Relaxed point defects in Hg2CdTe3 (Cc)

Each is one defect in a periodic cell, named by the atoms that it adds and removes. Nearby atoms may have rearranged, and its site needn't be the most stable one. Unless it was free, the lattice is the bulk crystal's, which may come from another functional.

One interstitial F atom (Cd8FHg16Te24, charge +1), loosely relaxed in r2SCAN+rVV10:
49
Lattice="6.6615 -6.9181 -7.5317 6.6615 6.9181 -7.5317 9.3134 -6.9181 7.5376" pbc="T T T"
Hg 15.973 -3.42 -11.183
Hg 11.967 -1.123 -11.204
Te 10.663 -3.5 -10.457
Te 14.648 -1.087 -10.354
Te 10.596 1.142 -10.274
Hg 11.054 -4.062 -7.782
Cd 14.646 -1.132 -7.561
Hg 14.711 -5.822 -7.522
F 10.256 -1.686 -7.511
Hg 10.639 1.572 -7.492
Te 17.362 -5.789 -6.595
Te 9.221 -5.714 -6.575
Te 13.443 -3.477 -6.562
Te 13.247 1.099 -6.56
Te 9.235 3.712 -6.494
Te 9.078 -0.633 -6.297
Cd 5.341 1.139 -3.866
Hg 13.316 -8.105 -3.763
Cd 17.29 -5.759 -3.78
Cd 9.383 -5.742 -3.768
Cd 13.274 1.179 -3.753
Hg 5.243 -3.478 -3.701
Hg 13.327 -3.506 -3.708
Hg 9.341 -1.296 -3.442
Te 7.989 1.135 -2.872
Te 11.98 -10.371 -2.781
Te 15.999 -8.074 -2.836
Te 12.006 -5.795 -2.81
Te 7.923 -3.559 -2.754
Te 15.998 -3.464 -2.804
Te 12.038 -1.169 -2.799
Te 4.002 -1.106 -2.829
Cd 15.879 -8.056 -0.051
Hg 15.833 -12.644 -0.012
Hg 11.856 -5.736 0.017
Hg 15.914 -3.432 0.02
Cd 12.021 -1.179 0.02
Cd 3.989 -1.03 -0.017
Hg 11.965 -10.348 0.061
Hg 7.923 -3.511 0.09
Te 14.578 -5.75 0.881
Te 6.643 -1.15 0.937
Te 14.626 -10.329 1.001
Te 10.616 -8.056 0.972
Te 10.611 -3.423 0.966
Te 14.639 -1.13 1.018
Hg 10.639 -8.072 3.809
Hg 10.595 -3.506 3.796
Te 9.274 -5.785 4.713

One interstitial F atom (Cd16FHg32Te48, charge -1), relaxed in r2SCAN+rVV10:
97
Lattice="-15.9749 0 -0.0059 -7.9874 13.8361 -0.0029 5.3355 0 -15.0663" pbc="T T T"
Hg -2.633 1.131 -15.056
Hg -2.66 10.38 -15.067
Hg -10.685 1.27 -15.047
Hg 1.479 3.479 -15.05
Te 0.055 1.19 -14.153
Te -3.942 3.473 -14.152
Te -11.841 3.681 -14.211
Te -7.95 10.404 -14.151
Te -11.924 12.648 -14.158
Te -3.967 12.729 -14.168
Te -7.986 1.124 -14.136
Te -7.895 5.706 -14.097
Te 0.006 5.746 -14.145
Te -12.051 8.099 -14.069
Te -4.004 8.094 -14.127
Te -15.961 10.413 -14.149
Hg -11.965 3.493 -11.423
Hg -11.967 12.698 -11.355
Cd -7.965 1.159 -11.318
Cd 0.021 1.154 -11.339
Hg -3.949 3.478 -11.334
Hg -7.957 5.754 -11.292
Hg 0.04 5.792 -11.327
Cd -11.989 8.079 -11.267
Cd -3.936 8.086 -11.317
Hg -15.932 10.378 -11.331
Hg -7.963 10.398 -11.35
Hg -3.964 12.68 -11.349
Te -5.3 1.177 -10.387
Te 2.699 1.176 -10.434
Te -9.313 3.452 -10.376
Te -1.291 3.466 -10.378
Te -5.284 5.789 -10.372
Te -9.296 8.085 -10.395
Te -5.3 10.382 -10.384
Te -17.282 12.692 -10.371
Te -9.3 12.704 -10.378
Te -13.294 5.77 -10.324
Te -1.288 8.086 -10.336
Te -13.288 10.402 -10.332
Hg -13.274 1.146 -7.628
Hg -5.3 1.171 -7.57
Hg -9.299 3.442 -7.562
Cd -5.325 5.786 -7.567
Hg -9.302 8.075 -7.573
Hg -5.298 10.375 -7.567
Cd -17.295 12.683 -7.551
Cd -9.296 12.706 -7.566
Hg -1.309 3.471 -7.547
Cd -13.33 5.827 -7.502
Hg -17.143 8.073 -7.512
Hg -13.359 10.296 -7.509
Te -14.605 3.445 -6.655
Te -2.658 5.788 -6.664
Te -10.637 10.4 -6.658
Te -10.637 1.143 -6.598
Te -2.641 1.161 -6.598
Te -6.637 3.476 -6.606
Te -10.632 5.761 -6.636
Te -6.646 8.08 -6.596
Te -18.611 10.363 -6.634
Te -14.623 12.697 -6.639
Te -6.632 12.693 -6.628
Te -14.597 8.064 -6.362
Hg -2.75 5.729 -3.856
Hg -10.591 10.399 -3.851
Cd -2.656 1.149 -3.78
Cd -10.651 1.158 -3.777
Hg -14.607 3.344 -3.844
Hg -6.657 3.453 -3.78
Hg -10.612 5.758 -3.817
Cd -6.633 8.07 -3.775
Hg -18.654 10.399 -3.819
Hg -14.621 12.738 -3.825
Hg -6.646 12.671 -3.802
Cd -14.668 8.03 -3.367
Te -16.055 5.606 -2.98
Te -11.873 8.087 -2.884
Te -16.009 10.474 -2.882
Te -11.965 12.678 -2.85
Te -0.005 1.113 -2.818
Te -7.996 1.168 -2.828
Te -4.008 3.429 -2.825
Te -11.968 3.464 -2.84
Te -7.96 5.773 -2.827
Te -3.975 8.073 -2.842
Te -7.957 10.373 -2.833
Te -19.971 12.702 -2.832
F -14.697 7.953 -1.064
Cd -15.768 6.117 -0.223
Hg -12.065 8.043 -0.078
Hg -15.925 10.242 -0.084
Hg -11.946 3.397 -0.003
Cd -7.996 5.815 -0.008
Hg -20.018 8.072 -0.013
Cd -19.917 12.696 -0.011
Cd -11.972 12.703 -0.027
